Relaxed structures: Pm-3m HoRh(110) on P63/mmc Ru(0001)

4 cells of HoRh(110) on 10 of Ru(0001), with [1-10] along [1-100]; the film is strained by +0.0% and −2.0% in the plane and +1.2% along its normal. The learned potential PET-MAD placed the film on the substrate, for up to three pairs of terminations. DFT then relaxed up to 6 Å on each side of the interface, with the rest of the substrate held and the rest of the film rigid, and the same atoms of each slab alone.

The interface (20 Ho, 20 Rh and 60 Ru atoms), relaxed in r2SCAN+rVV10:
100
Lattice="0 4.6751 0 -13.4958 0 0 0 0 35.84" pbc="T T F"
Ru -10.796 1.557 6.501
Ru -8.097 1.557 6.501
Ru -5.397 1.557 6.501
Ru -2.698 1.557 6.501
Ru 0.001 1.557 6.501
Ru -12.145 3.895 6.501
Ru -9.446 3.895 6.501
Ru -6.747 3.895 6.501
Ru -4.048 3.895 6.501
Ru -1.349 3.895 6.501
Ru -12.146 0.779 8.553
Ru -9.447 0.779 8.553
Ru -6.748 0.779 8.553
Ru -4.049 0.779 8.553
Ru -1.349 0.779 8.553
Ru -10.796 3.117 8.553
Ru -8.097 3.117 8.553
Ru -5.398 3.117 8.553
Ru -2.699 3.117 8.553
Ru 0 3.117 8.553
Ru -10.797 1.557 10.705
Ru -8.098 1.557 10.705
Ru -5.399 1.557 10.705
Ru -2.7 1.557 10.705
Ru -0.001 1.557 10.705
Ru -12.147 3.895 10.705
Ru -9.448 3.895 10.705
Ru -6.749 3.895 10.705
Ru -4.049 3.895 10.705
Ru -1.35 3.895 10.705
Ru -12.146 0.789 12.879
Ru -9.453 0.783 12.867
Ru -6.748 0.768 12.859
Ru -4.051 0.767 12.859
Ru -1.345 0.781 12.865
Ru -13.492 3.132 12.864
Ru -10.801 3.132 12.864
Ru -8.1 3.118 12.858
Ru -5.399 3.106 12.859
Ru -2.699 3.117 12.858
Ru -8.097 1.54 14.958
Ru -5.399 1.511 14.97
Ru -2.701 1.536 14.958
Ru -10.798 1.576 14.974
Ru -0.001 1.574 14.972
Ru -12.147 3.925 15.02
Ru -9.44 3.905 14.989
Ru -6.742 3.87 14.977
Ru -4.055 3.868 14.978
Ru -1.358 3.901 14.985
Ru -9.49 0.837 17.038
Ru -6.794 0.76 17.039
Ru -4.009 0.756 17.041
Ru -1.304 0.828 17.035
Ru -8.034 3.033 17.036
Ru -2.76 3.024 17.035
Ru -12.145 0.898 17.079
Ru -5.396 2.967 17.053
Ru -10.753 3.108 17.061
Ru -0.052 3.105 17.059
Rh -10.508 1.811 19.48
Rh -0.347 1.82 19.481
Rh -7.11 1.97 19.478
Rh -3.749 1.981 19.476
Ho -12.176 4.135 19.472
Ho -8.811 4.226 19.471
Ho -2.048 4.24 19.47
Ho -5.43 4.331 19.47
Ho -12.176 1.854 21.873
Ho -8.802 1.893 21.868
Ho -5.428 1.942 21.866
Ho -2.054 1.899 21.867
Rh -10.489 4.208 21.902
Rh -0.368 4.211 21.901
Rh -7.114 4.258 21.898
Rh -3.743 4.262 21.897
Rh -10.489 1.895 24.276
Rh -7.115 1.895 24.276
Rh -3.741 1.895 24.276
Rh -0.367 1.895 24.276
Ho -12.176 4.233 24.276
Ho -8.802 4.233 24.276
Ho -5.428 4.233 24.276
Ho -2.054 4.233 24.276
Ho -12.174 1.893 26.714
Ho -8.8 1.893 26.714
Ho -5.426 1.893 26.714
Ho -2.052 1.893 26.714
Rh -10.489 4.23 26.799
Rh -7.115 4.23 26.799
Rh -3.741 4.23 26.799
Rh -0.367 4.23 26.799
Rh -10.487 1.888 28.951
Rh -7.113 1.888 28.951
Rh -3.739 1.888 28.951
Rh -0.365 1.888 28.951
Ho -12.175 4.232 29.249
Ho -8.801 4.232 29.249
Ho -5.427 4.232 29.249
Ho -2.053 4.232 29.249

The strained slab of Pm-3m HoRh(110) alone (20 Ho and 20 Rh atoms), relaxed in r2SCAN+rVV10:
40
Lattice="0 4.6751 0 -13.4958 0 0 0 0 23.04" pbc="T T F"
Ho -12.175 4.253 6.618
Ho -8.802 4.253 6.618
Ho -5.428 4.253 6.618
Ho -2.054 4.253 6.618
Rh -10.489 1.914 6.923
Rh -7.115 1.914 6.923
Rh -3.741 1.914 6.923
Rh -0.367 1.914 6.923
Ho -12.176 1.916 9.109
Ho -8.802 1.916 9.109
Ho -5.428 1.916 9.109
Ho -2.054 1.916 9.109
Rh -10.489 4.253 9.075
Rh -7.115 4.253 9.075
Rh -3.741 4.253 9.075
Rh -0.367 4.253 9.075
Rh -10.489 1.916 11.518
Rh -7.115 1.916 11.518
Rh -3.741 1.916 11.518
Rh -0.367 1.916 11.518
Ho -12.175 4.253 11.518
Ho -8.802 4.253 11.518
Ho -5.428 4.253 11.518
Ho -2.054 4.253 11.518
Ho -12.173 1.913 13.956
Ho -8.8 1.913 13.956
Ho -5.426 1.913 13.956
Ho -2.052 1.913 13.956
Rh -10.489 4.25 14.041
Rh -7.114 4.25 14.041
Rh -3.74 4.25 14.041
Rh -0.367 4.25 14.041
Rh -10.487 1.908 16.193
Rh -7.113 1.908 16.193
Rh -3.739 1.908 16.193
Rh -0.365 1.908 16.193
Ho -12.175 4.252 16.491
Ho -8.8 4.252 16.491
Ho -5.426 4.252 16.491
Ho -2.053 4.252 16.491
